Relaxed structures from a DFT study of these cases:
- methoxo(methyl)bis(methylcyclopentadienyl)hafnium adsorbed on a full inhibitor layer of butanethiol (bound by BuSH → C4H9S* + ½ H2; 6.1 per nm²) on bare Cu(111)
- the reaction [C4H9S]* + Hf(MeCp)2Me(OMe) → Me* + [C4H9S]Hf(MeCp)2(OMe)* (Hf(MeCp)2Me(OMe) = methoxo(methyl)bis(methylcyclopentadienyl)hafnium) at a full inhibitor layer of butanethiol (bound by BuSH → C4H9S* + ½ H2; 6.1 per nm²) on bare Cu(111)
- the reaction Hf(MeCp)2Me(OMe) → Hf(MeCp)2(OMe)* + Me* (Hf(MeCp)2Me(OMe) = methoxo(methyl)bis(methylcyclopentadienyl)hafnium) at a full inhibitor layer of butanethiol (bound by BuSH → C4H9S* + ½ H2; 6.1 per nm²) on bare Cu(111)
- methoxo(methyl)bis(methylcyclopentadienyl)hafnium adsorbed on a full inhibitor layer of butanethiol (bound by BuSH → C4H9S* + ½ H2; 6.1 per nm²), less one molecule per cell, on bare Cu(111)
- the reaction Hf(MeCp)2Me(OMe) → Hf(MeCp)2(OMe)* + Me* (Hf(MeCp)2Me(OMe) = methoxo(methyl)bis(methylcyclopentadienyl)hafnium) at a full inhibitor layer of butanethiol (bound by BuSH → C4H9S* + ½ H2; 6.1 per nm²), less one molecule per cell, on bare Cu(111)
- the reaction [C4H9S]* + Hf(MeCp)2Me(OMe) → Me* + [C4H9S]Hf(MeCp)2(OMe) (Hf(MeCp)2Me(OMe) = methoxo(methyl)bis(methylcyclopentadienyl)hafnium) at a full inhibitor layer of butanethiol (bound by BuSH → C4H9S* + ½ H2; 6.1 per nm²), less one molecule per cell, on bare Cu(111)

They can include metastable forms and reference structures, such as a clean host or a free molecule. Learned potentials proposed many of the starting structures, and made any amorphous part.

A slab (C50Cu108H101HfOS9), relaxed in r2SCAN+rVV10 with the first 54 atoms held:
270
Lattice="13.0813 0 0 -6.5407 11.3288 0 0 0 35" pbc="T T F"
Cu 2.907 0 6
Cu 7.267 0 6
Cu 11.628 0 6
Cu 0.727 1.259 6
Cu 5.087 1.259 6
Cu 9.448 1.259 6
Cu -1.454 2.518 6
Cu 2.907 2.518 6
Cu 7.267 2.518 6
Cu 0.727 3.776 6
Cu 5.087 3.776 6
Cu 9.448 3.776 6
Cu -1.454 5.035 6
Cu 2.907 5.035 6
Cu 7.267 5.035 6
Cu -3.634 6.294 6
Cu 0.727 6.294 6
Cu 5.087 6.294 6
Cu -1.454 7.553 6
Cu 2.907 7.553 6
Cu 7.267 7.553 6
Cu -3.634 8.811 6
Cu 0.727 8.811 6
Cu 5.087 8.811 6
Cu -5.814 10.07 6
Cu -1.453 10.07 6
Cu 2.907 10.07 6
Cu 1.454 0 8.055
Cu 5.814 0 8.055
Cu 10.174 0 8.055
Cu -0.727 1.259 8.055
Cu 3.634 1.259 8.055
Cu 7.994 1.259 8.055
Cu 1.454 2.518 8.055
Cu 5.814 2.518 8.055
Cu 10.174 2.518 8.055
Cu -0.727 3.776 8.055
Cu 3.634 3.776 8.055
Cu 7.994 3.776 8.055
Cu -2.907 5.035 8.055
Cu 1.454 5.035 8.055
Cu 5.814 5.035 8.055
Cu -0.727 6.294 8.055
Cu 3.634 6.294 8.055
Cu 7.994 6.294 8.055
Cu -2.907 7.553 8.055
Cu 1.454 7.553 8.055
Cu 5.814 7.553 8.055
Cu -5.087 8.811 8.055
Cu -0.727 8.811 8.055
Cu 3.634 8.811 8.055
Cu -2.907 10.07 8.055
Cu 1.454 10.07 8.055
Cu 5.814 10.07 8.055
Cu 10.887 1.25 10.133
Cu 2.166 1.25 10.133
Cu 6.526 1.25 10.133
Cu -0.004 2.517 10.093
Cu 4.356 2.517 10.093
Cu 8.717 2.517 10.093
Cu 2.179 3.757 10.094
Cu 6.539 3.758 10.095
Cu 10.899 3.757 10.095
Cu -0.015 5.026 10.133
Cu 4.347 5.027 10.133
Cu 8.707 5.026 10.134
Cu -2.185 6.292 10.093
Cu 2.176 6.293 10.091
Cu 6.536 6.293 10.093
Cu -0.002 7.534 10.094
Cu 4.359 7.534 10.096
Cu 8.719 7.534 10.096
Cu -2.196 8.803 10.134
Cu 2.166 8.803 10.133
Cu 6.526 8.803 10.134
Cu -4.365 10.069 10.094
Cu -0.005 10.07 10.093
Cu 4.356 10.069 10.094
Cu -2.183 11.311 10.094
Cu 2.178 11.31 10.094
Cu 6.539 11.31 10.095
Cu 0.734 1.254 12.146
Cu 5.094 1.256 12.146
Cu 9.454 1.255 12.144
Cu -1.445 2.558 12.149
Cu 2.916 2.559 12.148
Cu 7.276 2.56 12.148
Cu 0.735 3.722 12.143
Cu 5.095 3.725 12.144
Cu 9.456 3.724 12.145
Cu -1.447 5.03 12.147
Cu 2.912 5.03 12.143
Cu 7.274 5.03 12.146
Cu -3.626 6.336 12.148
Cu 0.735 6.337 12.145
Cu 5.094 6.335 12.149
Cu -1.447 7.499 12.142
Cu 2.914 7.499 12.143
Cu 7.274 7.499 12.144
Cu -3.63 8.807 12.15
Cu 0.732 8.808 12.146
Cu -5.807 10.114 12.148
Cu -1.447 10.114 12.146
Cu 2.914 10.114 12.148
Cu -3.626 11.277 12.145
Cu 0.734 11.277 12.143
Cu 5.094 11.278 12.146
Cu 5.092 8.807 12.151
S 3.579 1.253 13.919
S 7.936 1.255 13.915
S 12.303 1.253 13.919
S 1.387 5.028 13.91
S 5.759 5.032 13.917
S 10.115 5.03 13.919
S -0.791 8.808 13.91
S 3.565 8.808 13.917
S 7.922 8.807 13.916
H 1.022 2.143 15.246
H 5.377 2.144 15.249
H 9.741 2.159 15.227
H 3.187 4.143 15.24
H -1.171 5.924 15.25
H 3.192 5.913 15.233
H 7.546 5.939 15.249
H 1.016 0.373 15.262
H 5.377 0.373 15.258
H 9.741 0.389 15.253
C 9.109 1.276 15.347
H -1.175 4.154 15.268
H 7.557 4.169 15.266
C 2.557 5.03 15.343
H -3.368 7.952 15.279
H 1.006 7.956 15.269
H 5.359 7.959 15.28
H -3.392 9.723 15.269
H 0.972 9.727 15.266
H 5.324 9.729 15.275
C 0.386 1.261 15.359
C 4.744 1.259 15.358
C -1.807 5.041 15.362
C 6.918 5.051 15.36
C -4.014 8.829 15.37
C 0.355 8.83 15.362
C 4.707 8.832 15.373
C 8.331 1.295 16.649
C 1.776 5.038 16.642
C -0.455 8.816 16.643
H 3.298 0.394 16.689
H 7.664 0.425 16.687
H 12.018 0.406 16.691
C -0.396 1.276 16.659
C 3.961 1.267 16.658
H 3.304 2.144 16.68
H -1.049 2.156 16.68
H 7.677 2.175 16.67
H 1.108 4.168 16.672
H 5.47 4.183 16.686
H 9.82 4.187 16.689
C -2.594 5.056 16.659
C 6.13 5.059 16.656
H -3.247 5.937 16.678
H 1.123 5.919 16.669
H 5.469 5.933 16.675
H -1.099 7.928 16.653
H 3.263 7.929 16.679
H 7.615 7.942 16.677
C -4.816 8.824 16.658
C 3.905 8.818 16.661
H -5.488 9.691 16.673
H -1.134 9.677 16.654
H 3.225 9.679 16.677
H 1.176 2.142 17.849
H 5.531 2.138 17.847
H 9.905 2.163 17.837
H 3.331 4.153 17.842
H 3.349 5.899 17.833
H 1.158 0.396 17.862
H 5.515 0.391 17.865
H 9.886 0.416 17.85
C 0.506 1.276 17.89
C 4.862 1.271 17.89
C 9.235 1.297 17.878
H -1.044 4.176 17.868
H 7.69 4.195 17.864
C 2.678 5.033 17.872
C -1.696 5.057 17.893
C 7.025 5.067 17.892
H -1.025 5.922 17.852
H 7.685 5.942 17.857
H -3.259 7.974 17.876
H 1.096 7.981 17.886
H 5.475 7.984 17.875
C -3.935 8.837 17.903
C 0.405 8.831 17.903
C 4.787 8.836 17.906
H -3.286 9.72 17.878
H 1.035 9.728 17.906
H 5.421 9.73 17.889
H 7.78 0.447 19.239
C -0.279 1.294 19.196
C 4.075 1.293 19.194
C 8.445 1.313 19.179
C -2.487 5.076 19.195
C 1.892 5.05 19.174
C 6.234 5.069 19.194
H 1.249 5.935 19.229
H -1.052 7.877 19.19
H 3.371 7.891 19.248
C -4.739 8.823 19.197
C -0.444 8.786 19.166
C 3.98 8.799 19.197
H -1.131 9.637 19.205
H 3.424 0.417 19.278
H 12.15 0.42 19.277
H -0.915 2.182 19.262
H 3.436 2.179 19.255
H 7.82 2.208 19.253
H 1.243 4.173 19.256
H 5.596 4.184 19.269
H 9.944 4.2 19.275
H 5.583 5.946 19.258
H -3.126 5.962 19.259
H 7.705 7.936 19.256
H -5.392 9.699 19.264
H 3.301 9.655 19.263
H 2.547 5.065 20.047
H 0.388 1.295 20.061
H 4.737 1.299 20.062
H 9.103 1.29 20.051
H -1.826 5.078 20.065
H 6.895 5.081 20.064
H -4.089 8.824 20.075
H 0.16 8.808 20.076
H 4.627 8.815 20.078
H -2.181 7.539 21.214
H 1.886 7.718 21.169
H -2.08 10.268 21.246
H 1.703 10.224 21.317
H 0.275 11.272 21.383
H 0.087 5.753 21.495
H -3.635 10.538 22.03
C 0.989 10.71 21.998
C 1.678 7.193 22.091
C -2.587 10.284 22.211
C 0.723 6.164 22.265
C -2.268 7.706 22.278
H 8.086 0.101 22.612
O 0.336 9.789 22.799
H -2.145 11.084 22.807
C -2.469 8.967 22.9
H 3.293 9.311 22.939
H -2.149 5.644 23.121
C -2.265 6.705 23.285
C 2.304 7.446 23.334
H 4.37 8.002 23.424
C 0.76 5.767 23.624
Hf -0.161 8.091 23.569
C 3.384 8.444 23.595
H 0.154 5.001 24.084
C 1.729 6.561 24.278
C -2.516 8.74 24.289
C -2.395 7.344 24.529
H 3.358 8.797 24.627
H -2.619 9.503 25.046
H 1.985 6.514 25.325
H -2.391 6.868 25.498
C 0.229 8.667 25.713
H 1.282 8.924 25.868
H -0.359 9.551 25.976
H -0.02 7.888 26.441

A slab (C50Cu108H101HfOS9), relaxed in r2SCAN+rVV10 with the first 54 atoms held:
270
Lattice="13.0813 0 0 -6.5407 11.3288 0 0 0 35" pbc="T T F"
Cu 2.907 0 6
Cu 7.267 0 6
Cu 11.628 0 6
Cu 0.727 1.259 6
Cu 5.087 1.259 6
Cu 9.448 1.259 6
Cu -1.454 2.518 6
Cu 2.907 2.518 6
Cu 7.267 2.518 6
Cu 0.727 3.776 6
Cu 5.087 3.776 6
Cu 9.448 3.776 6
Cu -1.454 5.035 6
Cu 2.907 5.035 6
Cu 7.267 5.035 6
Cu -3.634 6.294 6
Cu 0.727 6.294 6
Cu 5.087 6.294 6
Cu -1.454 7.553 6
Cu 2.907 7.553 6
Cu 7.267 7.553 6
Cu -3.634 8.811 6
Cu 0.727 8.811 6
Cu 5.087 8.811 6
Cu -5.814 10.07 6
Cu -1.453 10.07 6
Cu 2.907 10.07 6
Cu 1.454 0 8.055
Cu 5.814 0 8.055
Cu 10.174 0 8.055
Cu -0.727 1.259 8.055
Cu 3.634 1.259 8.055
Cu 7.994 1.259 8.055
Cu 1.454 2.518 8.055
Cu 5.814 2.518 8.055
Cu 10.174 2.518 8.055
Cu -0.727 3.776 8.055
Cu 3.634 3.776 8.055
Cu 7.994 3.776 8.055
Cu -2.907 5.035 8.055
Cu 1.454 5.035 8.055
Cu 5.814 5.035 8.055
Cu -0.727 6.294 8.055
Cu 3.634 6.294 8.055
Cu 7.994 6.294 8.055
Cu -2.907 7.553 8.055
Cu 1.454 7.553 8.055
Cu 5.814 7.553 8.055
Cu -5.087 8.811 8.055
Cu -0.727 8.811 8.055
Cu 3.634 8.811 8.055
Cu -2.907 10.07 8.055
Cu 1.454 10.07 8.055
Cu 5.814 10.07 8.055
Cu 2.167 1.249 10.131
Cu 6.528 1.25 10.131
Cu 10.888 1.249 10.131
Cu -0.002 2.516 10.091
Cu 4.358 2.517 10.091
Cu 8.719 2.517 10.091
Cu 2.18 3.757 10.091
Cu 6.54 3.757 10.092
Cu 10.901 3.757 10.093
Cu -0.013 5.025 10.129
Cu 4.348 5.026 10.13
Cu 8.708 5.025 10.131
Cu -2.183 6.292 10.09
Cu 2.178 6.293 10.089
Cu 6.539 6.292 10.091
Cu -0.001 7.534 10.091
Cu 4.36 7.534 10.093
Cu 8.72 7.534 10.093
Cu -2.195 8.802 10.131
Cu 2.167 8.802 10.131
Cu 6.527 8.802 10.132
Cu -4.363 10.069 10.092
Cu -0.003 10.069 10.09
Cu 4.358 10.069 10.092
Cu -2.181 11.311 10.092
Cu 2.18 11.31 10.092
Cu 6.54 11.31 10.092
Cu 0.733 1.252 12.143
Cu 5.094 1.254 12.143
Cu 9.454 1.253 12.142
Cu -1.443 2.556 12.144
Cu 2.918 2.556 12.143
Cu 7.277 2.557 12.144
Cu 0.737 3.72 12.139
Cu 5.097 3.723 12.141
Cu 9.458 3.722 12.143
Cu -1.445 5.027 12.143
Cu 2.913 5.028 12.139
Cu 7.275 5.028 12.142
Cu -3.624 6.332 12.143
Cu 0.737 6.335 12.138
Cu 5.096 6.332 12.143
Cu -1.445 7.496 12.137
Cu 2.916 7.497 12.139
Cu 7.275 7.496 12.14
Cu -3.629 8.804 12.147
Cu 0.731 8.806 12.142
Cu 5.092 8.805 12.147
Cu -5.806 10.111 12.143
Cu -1.445 10.113 12.14
Cu 2.915 10.111 12.143
Cu -3.625 11.275 12.141
Cu 0.736 11.276 12.14
Cu 5.096 11.275 12.142
S 3.575 1.249 13.914
S 12.297 1.25 13.915
S 7.934 1.251 13.913
S 1.381 5.026 13.906
S 5.76 5.028 13.912
S 10.121 5.025 13.914
S -0.804 8.805 13.905
S 3.563 8.803 13.911
S 7.922 8.803 13.911
H 5.381 0.372 15.247
H 9.736 0.371 15.249
H 1.007 2.148 15.249
H 9.735 2.142 15.241
H 3.176 4.116 15.228
H 3.205 5.887 15.221
H 7.561 5.915 15.243
H 1.02 0.377 15.251
H 5.365 2.143 15.252
H -1.178 4.126 15.26
H 7.552 4.144 15.256
C 2.559 5.012 15.334
H -1.16 5.897 15.255
H -3.378 7.927 15.276
H 0.998 7.944 15.253
H 5.351 7.933 15.27
H -3.386 9.699 15.272
H 0.969 9.715 15.256
H 5.328 9.704 15.277
C 0.381 1.258 15.355
C 4.74 1.252 15.355
C 9.103 1.257 15.351
C -1.802 5.018 15.36
C 6.924 5.033 15.354
C -4.016 8.81 15.369
C 0.35 8.819 15.353
C 4.705 8.81 15.369
C 1.786 5.031 16.638
C -0.45 8.803 16.64
H 3.311 0.357 16.684
H 7.659 0.389 16.681
H 12.031 0.372 16.688
C 3.959 1.242 16.655
C -0.399 1.254 16.657
C 8.323 1.261 16.652
H -1.068 2.122 16.683
H 3.286 2.108 16.681
H 7.665 2.139 16.68
H 1.105 4.172 16.672
H 5.471 4.178 16.683
H 9.819 4.164 16.682
C -2.589 5.029 16.656
C 6.14 5.046 16.653
H -3.237 5.914 16.681
H 1.148 5.922 16.67
H 5.49 5.928 16.676
H -1.092 7.914 16.658
H 3.258 7.905 16.67
H 7.602 7.933 16.672
C -4.821 8.809 16.656
C 3.902 8.793 16.656
H -5.484 9.683 16.671
H -1.13 9.664 16.658
H 3.225 9.656 16.675
H 9.885 0.382 17.845
H 1.158 2.147 17.846
H 5.517 2.136 17.842
H 9.89 2.13 17.847
H 3.33 4.116 17.828
H 3.386 5.862 17.814
H 7.709 5.908 17.849
H 1.176 0.399 17.851
H 5.529 0.388 17.857
C 0.506 1.266 17.886
C 4.862 1.258 17.885
C 9.227 1.258 17.881
H -1.043 4.133 17.859
H 7.694 4.161 17.852
C -1.692 5.016 17.891
C 2.698 5.01 17.861
C 7.04 5.04 17.885
H -1.018 5.88 17.859
H -3.279 7.939 17.881
H 5.467 7.95 17.87
H 1.12 7.974 17.861
C -3.943 8.811 17.904
C 0.427 8.823 17.889
C 4.783 8.805 17.902
H -3.282 9.686 17.881
H 1.054 9.721 17.881
H 5.421 9.696 17.886
H 7.79 0.38 19.249
C -0.273 1.262 19.195
C 4.078 1.266 19.192
C 8.441 1.257 19.186
C -2.485 5.026 19.193
C 1.922 5.05 19.169
C 6.255 5.048 19.191
H 1.302 5.95 19.225
H -0.997 7.86 19.204
H 3.362 7.865 19.245
C -4.754 8.81 19.193
C -0.399 8.775 19.167
C 3.976 8.769 19.194
H -1.094 9.619 19.215
H 3.441 0.38 19.276
H 12.172 0.376 19.273
H -0.925 2.138 19.268
H 3.427 2.143 19.256
H 7.803 2.142 19.265
H 1.253 4.188 19.259
H 5.606 4.171 19.266
H 9.941 4.153 19.262
H -3.119 5.914 19.265
H 5.616 5.933 19.262
H 7.679 7.931 19.251
H 3.303 9.629 19.262
H -5.397 9.694 19.254
H 2.584 5.052 20.037
H 9.105 1.243 20.054
H 0.397 1.271 20.057
H 4.744 1.281 20.058
H -1.825 5.014 20.064
H 6.921 5.048 20.057
H -4.11 8.805 20.075
H 0.222 8.805 20.064
H 4.626 8.78 20.073
H -2.204 7.558 21.12
H 1.912 7.692 21.283
H -2.029 10.293 21.305
H 0.06 5.753 21.387
H 1.747 10.145 21.499
H 0.344 11.231 21.526
H -3.645 10.519 21.977
C 0.655 6.106 22.216
C 1.641 7.119 22.159
C -2.331 7.679 22.187
C -2.611 10.262 22.227
C 1.006 10.623 22.157
H 1.543 11.3 22.834
H -2.274 5.58 22.936
C -2.538 8.913 22.859
O 0.282 9.69 22.88
H -2.223 11.032 22.894
C -2.381 6.633 23.146
H 3.254 9.14 23.208
C 2.193 7.29 23.449
C 0.604 5.631 23.55
Hf -0.27 7.973 23.571
H 4.259 7.783 23.716
C 3.274 8.246 23.831
H -0.043 4.854 23.927
C -2.639 8.624 24.234
C 1.544 6.367 24.305
C -2.547 7.217 24.412
H 3.178 8.557 24.872
H -2.761 9.353 25.021
H 1.733 6.256 25.362
H -2.586 6.697 25.358
C 0.042 8.466 25.749
H 1.092 8.686 25.964
H -0.535 9.356 26.019
H -0.263 7.668 26.434

A slab (C36Cu108H81S9), relaxed in r2SCAN+rVV10 with the first 54 atoms held:
234
Lattice="13.0813 0 0 -6.5407 11.3288 0 0 0 27.5" pbc="T T F"
Cu 2.907 0 6
Cu 7.267 0 6
Cu 11.628 0 6
Cu 0.727 1.259 6
Cu 5.087 1.259 6
Cu 9.448 1.259 6
Cu -1.454 2.518 6
Cu 2.907 2.518 6
Cu 7.267 2.518 6
Cu 0.727 3.776 6
Cu 5.087 3.776 6
Cu 9.448 3.776 6
Cu -1.454 5.035 6
Cu 2.907 5.035 6
Cu 7.267 5.035 6
Cu -3.634 6.294 6
Cu 0.727 6.294 6
Cu 5.087 6.294 6
Cu -1.454 7.553 6
Cu 2.907 7.553 6
Cu 7.267 7.553 6
Cu -3.634 8.811 6
Cu 0.727 8.811 6
Cu 5.087 8.811 6
Cu -5.814 10.07 6
Cu -1.453 10.07 6
Cu 2.907 10.07 6
Cu 1.454 0 8.055
Cu 5.814 0 8.055
Cu 10.174 0 8.055
Cu -0.727 1.259 8.055
Cu 3.634 1.259 8.055
Cu 7.994 1.259 8.055
Cu 1.454 2.518 8.055
Cu 5.814 2.518 8.055
Cu 10.174 2.518 8.055
Cu -0.727 3.776 8.055
Cu 3.634 3.776 8.055
Cu 7.994 3.776 8.055
Cu -2.907 5.035 8.055
Cu 1.454 5.035 8.055
Cu 5.814 5.035 8.055
Cu -0.727 6.294 8.055
Cu 3.634 6.294 8.055
Cu 7.994 6.294 8.055
Cu -2.907 7.553 8.055
Cu 1.454 7.553 8.055
Cu 5.814 7.553 8.055
Cu -5.087 8.811 8.055
Cu -0.727 8.811 8.055
Cu 3.634 8.811 8.055
Cu -2.907 10.07 8.055
Cu 1.454 10.07 8.055
Cu 5.814 10.07 8.055
Cu 6.518 1.247 10.134
Cu 2.168 1.264 10.139
Cu 10.891 1.254 10.135
Cu 0.004 2.528 10.095
Cu 4.342 2.533 10.124
Cu 8.716 2.514 10.085
Cu 2.153 3.753 10.109
Cu 6.528 3.752 10.096
Cu 10.908 3.759 10.094
Cu -0.019 5.001 10.114
Cu 4.341 5.026 10.121
Cu 8.712 5.026 10.109
Cu -2.174 6.285 10.1
Cu 2.174 6.287 10.087
Cu 6.534 6.303 10.095
Cu 0.005 7.52 10.096
Cu 4.365 7.524 10.101
Cu 8.727 7.531 10.095
Cu -2.19 8.804 10.132
Cu 2.17 8.801 10.126
Cu 6.533 8.809 10.13
Cu -4.359 10.073 10.089
Cu -0.001 10.066 10.101
Cu 4.365 10.074 10.098
Cu -2.177 11.312 10.098
Cu 2.179 11.312 10.096
Cu 6.542 11.324 10.098
Cu 0.731 1.295 12.126
Cu 9.445 1.254 12.143
Cu -1.428 2.58 12.116
Cu 7.276 2.574 12.142
Cu 9.461 3.726 12.128
Cu 2.904 5.024 12.112
Cu 7.28 5.029 12.097
Cu 0.71 6.259 12.125
Cu -1.448 7.502 12.132
Cu 2.908 7.48 12.128
Cu 7.275 7.488 12.149
Cu -3.633 8.81 12.141
Cu 0.737 8.776 12.143
Cu 5.096 8.791 12.141
Cu -5.809 10.125 12.135
Cu 2.913 10.112 12.138
Cu -3.635 11.291 12.135
Cu 0.73 11.267 12.146
Cu 5.09 1.277 12.153
Cu 2.869 2.608 12.186
Cu 5.117 3.761 12.187
Cu -1.443 5.032 12.154
Cu -3.625 6.331 12.157
Cu 5.12 6.298 12.181
Cu -1.456 10.116 12.164
Cu 5.09 11.275 12.158
S 1.256 4.662 13.612
S 3.576 1.227 13.897
S 7.902 1.266 13.902
S 12.333 1.283 13.867
S 10.08 5.006 13.919
S -0.742 8.825 13.91
S 3.547 8.803 13.885
S 7.908 8.8 13.895
S 5.2 5.035 14.06
H 2.574 6.206 14.92
H 7.266 4.165 14.997
H 7.241 5.937 15.017
H -1.066 4.232 15.143
H 5.4 0.416 15.236
H 9.731 2.128 15.209
C 6.647 5.04 15.215
C 1.739 5.543 15.157
H -1.224 6.004 15.183
H -3.441 7.775 15.212
H -3.323 9.542 15.241
H 5.374 9.65 15.207
H 0.899 0.217 15.252
H 9.665 0.358 15.263
C 9.067 1.27 15.342
H 1.058 1.98 15.278
C -1.764 5.059 15.294
H 5.281 7.881 15.261
H 1.159 8.342 15.311
C -4.012 8.699 15.332
C 4.697 8.802 15.337
H 0.795 10.068 15.274
C 0.347 1.155 15.354
C 4.679 1.223 15.387
H 5.219 2.174 15.361
H 0.883 6.157 15.45
C 0.354 9.073 15.384
H 2.946 3.956 15.925
C 2.113 4.582 16.268
H 1.271 3.912 16.482
H 3.32 0.108 16.623
H 11.888 0.384 16.638
C -0.475 1.212 16.627
C 8.28 1.341 16.637
H -1.073 2.132 16.633
H 7.67 2.252 16.642
H 9.999 4.047 16.641
C -2.495 4.972 16.616
C 6.11 5.019 16.638
H 7.554 7.909 16.629
H -0.986 7.967 16.645
C -4.799 8.728 16.628
C 3.909 8.875 16.629
H 3.308 9.792 16.646
H 7.571 0.507 16.678
C 3.881 1.049 16.665
H 3.133 1.844 16.743
H -3.224 5.787 16.675
H 3.193 8.047 16.662
C -0.446 8.922 16.662
H -5.387 9.652 16.676
H -1.217 9.7 16.704
H 5.493 4.123 16.776
H 5.432 5.87 16.773
H 3.327 6.017 17.298
C 2.512 5.327 17.537
H 7.878 4.225 17.585
H 7.797 5.967 17.579
C 7.19 5.066 17.713
H 5.534 0.282 17.815
H 9.901 2.127 17.819
H -0.858 4.189 17.789
C -1.57 5.024 17.826
H -0.959 5.934 17.788
H -3.304 7.711 17.8
H 5.431 7.922 17.813
H -3.183 9.45 17.847
H 5.5 9.668 17.846
H 1.018 0.26 17.856
H 9.769 0.387 17.863
C 4.771 1.063 17.906
C 0.394 1.161 17.882
C 9.175 1.308 17.872
H 1.091 2.005 17.869
H 5.323 2.01 17.945
H 1.672 5.943 17.882
H 1.175 8.181 17.86
C -3.904 8.627 17.859
C 4.805 8.821 17.863
C 0.432 8.983 17.909
H 1.004 9.919 17.908
H 3.731 3.715 18.326
C 2.945 4.398 18.659
H 2.099 3.796 19.017
C -2.343 4.98 19.137
C 6.607 5.045 19.12
H 11.97 0.349 19.224
C 3.988 0.866 19.198
C -0.417 1.193 19.17
C 8.39 1.401 19.172
H -1.004 2.113 19.245
H 7.813 2.329 19.217
H 10.14 4.068 19.218
H -3.018 5.835 19.232
H 7.692 7.812 19.216
H -0.916 7.919 19.237
H 3.356 7.948 19.221
C -4.688 8.649 19.163
C 4.014 8.82 19.164
C -0.365 8.863 19.201
H 3.384 9.71 19.245
H -3.077 11.236 19.199
H 7.684 0.572 19.269
H 3.239 1.648 19.332
H 6.038 4.13 19.298
H 5.923 5.885 19.275
H -5.27 9.57 19.258
H -1.09 9.675 19.298
H 3.322 4.953 19.522
H 7.39 5.106 19.878
H 0.232 1.152 20.048
H 9.052 1.379 20.04
H -1.646 5.001 19.993
H -4.024 8.583 20.028
H 4.675 8.798 20.032
H 4.648 0.884 20.068
H 0.29 8.889 20.074
Cu 0.543 4.864 20.651
